Relaxed structures from a DFT study of Sn on Ga's site at the antiphase boundary on (110) in GaAs (F-43m); after sliding sideways from the ideal structure

They can include metastable forms, forms that only their symmetry keeps from distorting, and reference structures, such as a clean host or a free molecule. Many lattices were held, and may come from another functional. Learned potentials proposed many of the starting structures, and made any amorphous part.

A periodic cell with the fault and a point defect at one site (108 As, 107 Ga and 1 Sn atoms, charge +1), relaxed in r2SCAN:
216
Lattice="0 11.3437 0 -12.0318 0 0 0 0 36.1827" pbc="T T T"
As -8.022 4.411 0.948
As -4.011 4.411 0.948
As -0.001 4.411 0.946
As -8.022 10.082 0.947
As -4.012 10.083 0.947
As -0.001 10.083 0.947
Ga -10.028 2.996 0.958
Ga -6.017 2.996 0.959
Ga -2.006 2.996 0.958
Ga -10.028 8.668 0.958
Ga -6.017 8.667 0.959
Ga -2.006 8.668 0.958
Ga -8.021 0.159 2.94
Ga -4.01 0.16 2.94
Ga 0 0.16 2.94
Ga -8.021 5.831 2.94
Ga -4.01 5.831 2.94
Ga 0 5.832 2.939
As -10.026 1.575 2.97
As -6.016 1.575 2.97
As -2.005 1.575 2.97
As -10.026 7.247 2.97
As -6.016 7.246 2.97
As -2.005 7.247 2.97
As -12.03 4.426 4.939
As -8.02 4.426 4.943
As -4.009 4.426 4.943
As -12.03 10.098 4.942
As -8.02 10.098 4.942
As -4.01 10.098 4.942
Ga -10.025 3.017 4.963
Ga -6.015 3.018 4.964
Ga -2.004 3.018 4.963
Ga -10.025 8.69 4.964
Ga -6.015 8.689 4.964
Ga -2.004 8.69 4.964
As -10.024 1.494 6.931
As -6.014 1.496 6.932
As -2.003 1.494 6.931
As -10.024 7.169 6.932
As -6.013 7.167 6.933
As -2.003 7.168 6.932
Ga -12.029 0.041 7.033
Ga -8.018 0.042 7.033
Ga -4.009 0.042 7.032
Ga -12.029 5.716 7.027
Ga -8.019 5.715 7.033
Ga -4.008 5.715 7.033
Ga -12.029 4.209 8.91
Ga -8.019 4.212 8.921
Ga -4.007 4.212 8.921
Ga -12.028 9.883 8.922
Ga -8.016 9.884 8.922
Ga -4.009 9.884 8.921
As -10.023 2.757 9.031
As -6.013 2.76 9.031
As -2.002 2.757 9.031
As -10.022 8.43 9.034
As -6.013 8.428 9.034
As -2.003 8.43 9.034
Ga -10.021 1.234 10.987
Ga -6.012 1.243 10.991
Ga -2.003 1.234 10.987
As -12.028 5.503 11.008
As -8.017 5.497 11.024
As -4.007 5.497 11.024
Ga -10.018 6.909 10.992
Ga -6.012 6.906 10.992
Ga -2.006 6.909 10.992
As -12.028 11.171 11.024
As -8.014 11.174 11.021
As -4.011 11.173 11.021
As -10.015 2.676 12.997
As -6.012 2.678 13.003
As -2.01 2.676 12.997
Ga -12.028 4.071 12.975
Ga -8.012 4.1 13.022
Ga -4.013 4.1 13.022
As -6.013 8.344 12.998
As -10.016 8.363 12.991
As -2.009 8.362 12.991
Ga -12.029 9.77 13.021
Ga -8.007 9.772 13.015
Ga -4.019 9.771 13.015
As -12.029 5.596 14.917
Ga -10.014 1.227 14.976
Ga -2.012 1.227 14.977
Ga -6.013 1.267 15.013
As -8.013 5.516 15.029
As -4.013 5.516 15.029
Ga -6.013 6.946 15.019
Ga -9.981 6.974 15.011
Ga -2.046 6.974 15.011
As -12.029 11.177 15.034
As -8.005 11.174 15.029
As -4.021 11.174 15.029
As -9.913 2.593 17.041
As -2.115 2.594 17.041
As -6.014 2.669 17.042
Sn -12.03 4.102 17.041
Ga -7.98 4.129 17.042
Ga -4.049 4.129 17.041
As -6.014 8.349 17.042
As -10.022 8.359 17.042
As -2.006 8.359 17.042
Ga -12.03 9.773 17.042
Ga -8.012 9.775 17.042
Ga -4.016 9.775 17.042
Ga -10.017 1.227 19.106
Ga -2.014 1.227 19.106
Ga -6.015 1.267 19.071
As -8.015 5.515 19.055
As -4.016 5.515 19.055
Ga -6.016 6.946 19.064
Ga -9.983 6.973 19.071
Ga -2.048 6.972 19.071
As -8.007 11.174 19.055
As -4.023 11.174 19.055
As 0 11.176 19.05
As 0.001 5.595 19.167
As -10.019 2.674 21.087
As -6.017 2.677 21.081
As -2.014 2.673 21.087
Ga -8.016 4.098 21.061
Ga -4.017 4.098 21.061
Ga -0.001 4.068 21.108
As -6.017 8.342 21.086
As -10.021 8.36 21.093
As -2.013 8.36 21.092
Ga -8.011 9.769 21.067
Ga -4.022 9.769 21.067
Ga -0.001 9.768 21.063
Ga -10.027 1.23 23.097
Ga -6.018 1.239 23.092
Ga -2.009 1.23 23.097
As -8.023 5.493 23.06
As -4.013 5.493 23.06
As -0.002 5.5 23.076
Ga -10.023 6.906 23.092
Ga -6.018 6.903 23.091
Ga -2.012 6.906 23.092
As -8.019 11.17 23.063
As -4.016 11.17 23.062
As -0.002 11.168 23.06
As -6.019 8.424 25.05
As -2.009 8.427 25.05
As -10.029 2.754 25.053
As -6.019 2.756 25.052
As -2.008 2.754 25.053
As -10.028 8.427 25.05
Ga -8.024 4.209 25.163
Ga -4.013 4.209 25.163
Ga -0.003 4.206 25.173
Ga -8.022 9.88 25.162
Ga -4.015 9.88 25.162
Ga -0.003 9.879 25.161
Ga -8.024 0.039 27.051
Ga -4.014 0.039 27.051
Ga -0.003 0.038 27.05
Ga -8.025 5.712 27.05
Ga -4.014 5.712 27.05
Ga -0.003 5.713 27.056
As -10.03 1.491 27.153
As -6.019 1.493 27.152
As -2.009 1.491 27.153
As -10.03 7.166 27.151
As -6.019 7.164 27.152
As -2.009 7.166 27.151
Ga -10.03 3.015 29.121
Ga -6.019 3.015 29.12
Ga -2.009 3.015 29.121
As -8.025 4.424 29.141
As -4.014 4.424 29.141
As -0.004 4.424 29.144
Ga -10.03 8.688 29.12
Ga -6.019 8.687 29.121
Ga -2.009 8.688 29.12
As -8.024 10.096 29.142
As -4.015 10.096 29.142
As -0.004 10.096 29.141
Ga -8.024 0.158 31.144
Ga -4.014 0.158 31.144
Ga -0.003 0.158 31.143
As -10.03 1.573 31.114
As -6.019 1.573 31.114
As -2.009 1.573 31.114
Ga -8.025 5.829 31.143
Ga -4.014 5.829 31.143
Ga -0.003 5.83 31.144
As -10.03 7.245 31.114
As -6.019 7.244 31.114
As -2.009 7.245 31.114
Ga -10.029 2.995 33.126
Ga -6.019 2.994 33.126
Ga -2.008 2.995 33.125
As -8.024 4.41 33.137
As -4.014 4.41 33.137
As -0.003 4.41 33.137
Ga -10.029 8.667 33.125
Ga -6.019 8.666 33.126
Ga -2.008 8.667 33.125
As -8.023 10.082 33.137
As -4.014 10.082 33.137
As -0.003 10.082 33.137
Ga -8.023 0.159 35.133
Ga -4.012 0.159 35.133
Ga -0.002 0.16 35.133
As -10.028 1.576 35.133
As -6.018 1.575 35.134
As -2.007 1.576 35.133
Ga -8.023 5.831 35.133
Ga -4.012 5.831 35.133
Ga -0.002 5.832 35.132
As -10.028 7.248 35.133
As -6.018 7.247 35.134
As -2.007 7.248 35.133
